Relaxed structures from a DFT study of interstitial H in amorphous In-Ga-Zn oxide (In:Ga:Zn = 4:2:3)

They can include metastable forms and reference structures, such as a clean host or a free molecule. Learned potentials proposed many of the starting structures, and made any amorphous part.

A periodic cell (Ga16HIn32O96Zn24, charge -1), relaxed in r2SCAN:
169
Lattice="13.0345 0 0 0 13.0345 0 0 0 13.0345" pbc="T T T"
In 11.617 2.859 0.069
O 5.167 5.689 0.139
In 12.559 6.518 0.111
O 10.786 7.78 0.258
In 8.163 4.198 0.391
O 12.846 4.504 0.464
O 5.7 0.243 0.704
O 0.014 1.357 0.714
O 7.693 8.48 0.784
In 3.225 5.581 0.907
Zn 9.137 7.054 0.944
O 8.112 11.434 0.877
O 6.308 3.306 0.961
Zn 1.705 8.573 1.325
In 12.009 12.55 1.338
O 4.796 9.994 1.433
O 3.035 0.853 1.562
O 8.305 1.165 1.603
Ga 6.549 1.587 1.598
Zn 11.399 9.072 1.578
In 6.159 11.502 1.72
O 12.99 7.691 1.836
O 12.429 10.605 1.804
Ga 1.326 1.185 2.012
O 11.05 3.054 2.113
O 8.691 5.45 2.059
O 2.933 7.256 2.157
O 2.059 10.191 2.223
O 3.445 4.215 2.43
Zn 5.278 3.887 2.542
Zn 9.2 11.384 2.639
Zn 7.827 9.024 2.668
O 9.844 9.434 2.763
In 9.759 1.704 2.977
Zn 12.544 3.642 3.047
O 10.52 12.744 3.015
O 0.493 12.811 2.957
Zn 4.076 0.714 3.248
O 5.683 1.891 3.217
Zn 3.696 10.366 3.206
Ga 0.726 10.939 3.237
O 1.077 2.481 3.276
O 7.413 10.831 3.341
O 4.89 11.969 3.438
Ga 7.797 5.679 3.624
In 0.129 6.955 3.761
O 7.463 7.526 3.752
Ga 3.297 7.56 3.923
O 6.263 4.73 3.979
O 0.51 4.967 4.063
In 2.493 3.961 4.219
O 8.519 2.85 4.314
O 4.429 8.907 4.41
O 12.68 10.104 4.598
O 11.37 7.333 4.663
O 1.612 7.942 4.738
In 10.73 9.339 4.673
O 2.198 11.001 4.697
O 2.995 0.945 4.829
Zn 1.011 1.181 4.833
O 11.012 1.829 4.786
Zn 6.16 11.189 4.756
O 3.36 5.978 4.901
In 6.479 2.576 5.059
O 8.565 5.754 5.321
O 9.909 11.147 5.315
In 11.219 12.808 5.298
Ga 9.968 3.21 5.423
O 4.255 3.334 5.364
O 11.118 4.651 5.411
Ga 7.636 7.854 5.565
Zn 3.303 12.216 5.627
In 5.135 5.271 5.832
Ga 10.287 6.347 5.797
O 1.438 3.061 5.904
In 1.29 9.639 5.945
O 7.057 9.662 5.919
O 0.096 0.028 6.028
O 9.406 8.265 6.145
O 6.907 0.85 6.214
In 13.004 4.44 6.327
O 4.992 11.351 6.338
O 6.129 7.103 6.372
In 5.044 9.064 6.487
Zn 2.49 6.709 6.652
In 3.168 2.141 6.794
O 6.516 3.862 6.75
In 8.595 10.778 6.853
O 2.994 8.642 7.033
O 9.29 3.23 7.148
O 10.259 0.121 7.2
Zn 8.147 5.03 7.171
O 0.715 6.171 7.173
O 2.988 0.051 7.402
O 3.914 5.638 7.595
O 9.899 6.132 7.614
In 5.547 12.936 7.643
In 8.469 1.183 7.651
O 0.587 10.531 7.664
In 1.067 12.53 7.901
O 4.854 1.929 8.116
O 12.205 3.793 8.175
O 7.709 12.19 8.21
Ga 9.889 7.958 8.281
O 9.252 9.757 8.481
Ga 6.065 3.389 8.581
Ga 10.463 3.623 8.603
O 11.713 8.113 8.607
O 5.462 8.682 8.623
O 2.327 2.744 8.72
Ga 11.18 0.414 8.8
O 7.084 5.197 8.786
O 12.937 0.807 9.005
Zn 2.96 4.645 9.046
In 5.33 6.407 9.046
In 3.215 8.95 9.129
Zn 12.907 9.575 9.132
O 7.27 2.068 9.188
In 0.054 6.548 9.183
O 10.114 1.838 9.266
Zn 0.442 2.762 9.288
O 5.004 12.577 9.63
O 1.272 8.255 9.695
Zn 3.629 1.752 9.839
O 4.817 4.24 9.789
O 1.266 4.972 9.928
O 10.717 12.081 9.907
O 3.617 7.057 10.043
O 9.351 7.53 10.029
In 8.751 11.292 9.952
O 1.879 11.819 9.984
O 9.681 4.281 10.075
Ga 3.75 11.305 10.125
Ga 6.152 8.999 10.32
In 8.297 5.779 10.447
H 1.974 12.708 10.479
Zn 6.34 0.604 10.617
O 6.622 7.197 10.604
In 8.721 2.436 10.79
O 7.2 10.332 10.934
O 12.379 9.928 10.993
O 12.179 6.712 11.123
In 10.872 8.372 11.142
O 8.136 0.308 11.186
O 2.392 0.95 11.228
O 12.907 2.686 11.29
Zn 2.234 7.494 11.299
O 4.984 1.783 11.377
O 7.267 3.872 11.477
Ga 11.352 11.512 11.575
O 9.869 10.227 11.662
Zn 1.099 10.593 11.71
Zn 0.549 0.894 11.779
In 5.188 3.858 11.909
In 1.248 4.244 11.868
O 5.104 8.83 11.901
O 3.84 11.556 12.01
O 0.035 12.114 12.24
O 8.237 6.114 12.541
O 2.246 9.213 12.503
O 3.148 3.894 12.554
Zn 8.206 9.981 12.644
In 3.842 0.555 12.701
O 9.613 2.859 12.668
O 1.653 6.344 12.711
In 6.332 7.277 12.722
O 10.629 12.767 12.843
Ga 3.977 9.918 12.859
Zn 8.742 0.048 13.03

A periodic cell (Ga16HIn32O96Zn24, charge -1), relaxed in HSE06:
169
Lattice="13.0345 0 0 0 13.0345 0 0 0 13.0345" pbc="T T T"
In 11.628 2.879 0.076
O 5.161 5.697 0.11
In 12.596 6.516 0.134
O 10.806 7.747 0.285
In 8.154 4.181 0.387
O 12.857 4.51 0.427
O 5.682 0.258 0.744
O 13.024 1.352 0.722
O 7.703 8.468 0.751
In 3.245 5.577 0.916
Zn 9.132 7.028 0.921
O 8.08 11.44 0.864
O 6.304 3.313 0.977
Zn 1.738 8.558 1.331
In 11.997 12.546 1.343
O 4.79 10.018 1.423
O 3.017 0.861 1.553
O 8.308 1.197 1.602
Ga 6.551 1.599 1.614
Zn 11.412 9.059 1.596
In 6.146 11.511 1.724
O 12.418 10.611 1.803
O 13.011 7.677 1.854
Ga 1.311 1.184 2.014
O 8.678 5.425 2.047
O 11.056 3.063 2.114
O 2.967 7.25 2.168
O 2.048 10.174 2.241
O 3.433 4.23 2.451
Zn 5.261 3.869 2.566
Zn 7.832 9.026 2.635
Zn 9.184 11.402 2.619
O 9.841 9.46 2.746
O 0.486 12.802 2.938
In 9.757 1.731 2.976
O 10.499 12.772 3.021
Zn 12.528 3.608 3.111
Zn 4.071 0.716 3.24
O 5.69 1.891 3.238
Zn 3.686 10.369 3.205
Ga 0.715 10.934 3.231
O 1.079 2.474 3.282
O 7.404 10.831 3.326
O 4.882 11.969 3.437
Ga 7.778 5.671 3.603
O 7.418 7.511 3.689
In 0.131 6.953 3.78
Ga 3.298 7.554 3.935
O 6.258 4.716 3.99
O 0.499 4.969 4.084
In 2.48 3.969 4.234
O 8.524 2.836 4.335
O 4.409 8.914 4.423
In 10.733 9.362 4.64
O 12.695 10.062 4.575
O 11.379 7.35 4.65
O 2.186 11.012 4.708
Zn 6.136 11.178 4.746
O 3.002 0.949 4.833
Zn 1.024 1.177 4.841
O 11.022 1.877 4.774
O 1.615 7.923 4.76
O 3.361 5.978 4.913
In 6.487 2.587 5.069
O 8.562 5.742 5.285
In 11.193 12.86 5.302
Ga 9.966 3.24 5.436
O 4.236 3.343 5.378
O 9.948 11.164 5.352
O 11.109 4.686 5.468
Ga 7.598 7.868 5.49
Zn 3.301 12.222 5.638
In 5.126 5.27 5.837
Ga 10.25 6.404 5.765
O 1.43 3.073 5.912
In 1.293 9.639 5.931
O 7.015 9.668 5.894
O 0.072 0.027 6.011
O 9.358 8.313 5.982
O 6.908 0.874 6.234
O 6.119 7.108 6.32
In 12.996 4.445 6.358
O 4.988 11.371 6.351
In 5.032 9.055 6.49
Zn 2.492 6.715 6.66
In 3.158 2.14 6.795
O 6.504 3.87 6.753
In 8.597 10.69 6.815
O 2.994 8.652 7.043
O 10.276 0.199 7.195
O 9.29 3.234 7.159
Zn 8.134 5.049 7.163
O 0.737 6.142 7.216
O 2.939 0.068 7.401
O 3.927 5.651 7.608
O 9.822 6.227 7.574
O 0.58 10.526 7.644
In 5.569 12.94 7.634
In 8.468 1.173 7.652
In 1.039 12.519 7.874
O 4.845 1.919 8.108
O 12.199 3.761 8.187
O 7.767 12.143 8.168
Ga 9.918 7.925 8.377
O 9.246 9.685 8.45
Ga 6.061 3.38 8.575
Ga 10.463 3.576 8.615
O 11.741 8.081 8.616
O 5.476 8.665 8.608
O 2.322 2.745 8.722
Ga 11.168 0.409 8.81
O 7.074 5.202 8.791
O 12.927 0.773 9
Zn 2.963 4.63 9.036
In 5.326 6.398 9.066
In 3.235 8.956 9.13
Zn 12.913 9.563 9.122
O 7.272 2.063 9.171
In 0.102 6.567 9.216
O 10.114 1.826 9.301
Zn 0.437 2.725 9.295
O 5.034 12.567 9.603
O 1.3 8.275 9.702
Zn 3.619 1.741 9.838
O 4.821 4.23 9.79
In 8.77 11.229 9.902
O 10.695 12.063 9.897
O 9.658 4.278 10.048
O 1.299 5.003 9.958
O 1.895 11.801 9.987
O 3.649 7.095 10.063
O 9.403 7.494 10.109
Ga 3.771 11.314 10.12
Ga 6.146 8.994 10.308
In 8.289 5.766 10.451
H 1.978 12.684 10.476
Zn 6.336 0.619 10.613
O 6.636 7.202 10.596
In 8.712 2.439 10.797
O 7.217 10.323 10.89
O 12.374 9.93 10.983
O 8.123 0.361 11.208
O 2.399 0.926 11.235
O 12.24 6.748 11.156
In 10.907 8.365 11.205
O 12.934 2.686 11.3
Zn 2.254 7.503 11.315
O 4.97 1.781 11.386
O 7.254 3.849 11.485
O 9.871 10.207 11.649
Ga 11.341 11.505 11.571
Zn 1.096 10.597 11.691
Zn 0.559 0.89 11.797
In 5.181 3.852 11.907
In 1.264 4.247 11.871
O 5.14 8.843 11.908
O 3.886 11.569 11.999
O 0.017 12.112 12.228
O 8.215 6.086 12.535
O 2.264 9.233 12.506
O 3.153 3.9 12.563
Zn 8.195 9.994 12.625
In 3.842 0.554 12.708
O 9.637 2.9 12.653
O 1.683 6.354 12.737
In 6.339 7.269 12.706
Ga 3.994 9.93 12.843
O 10.614 12.719 12.862
Zn 8.733 0.054 13.031
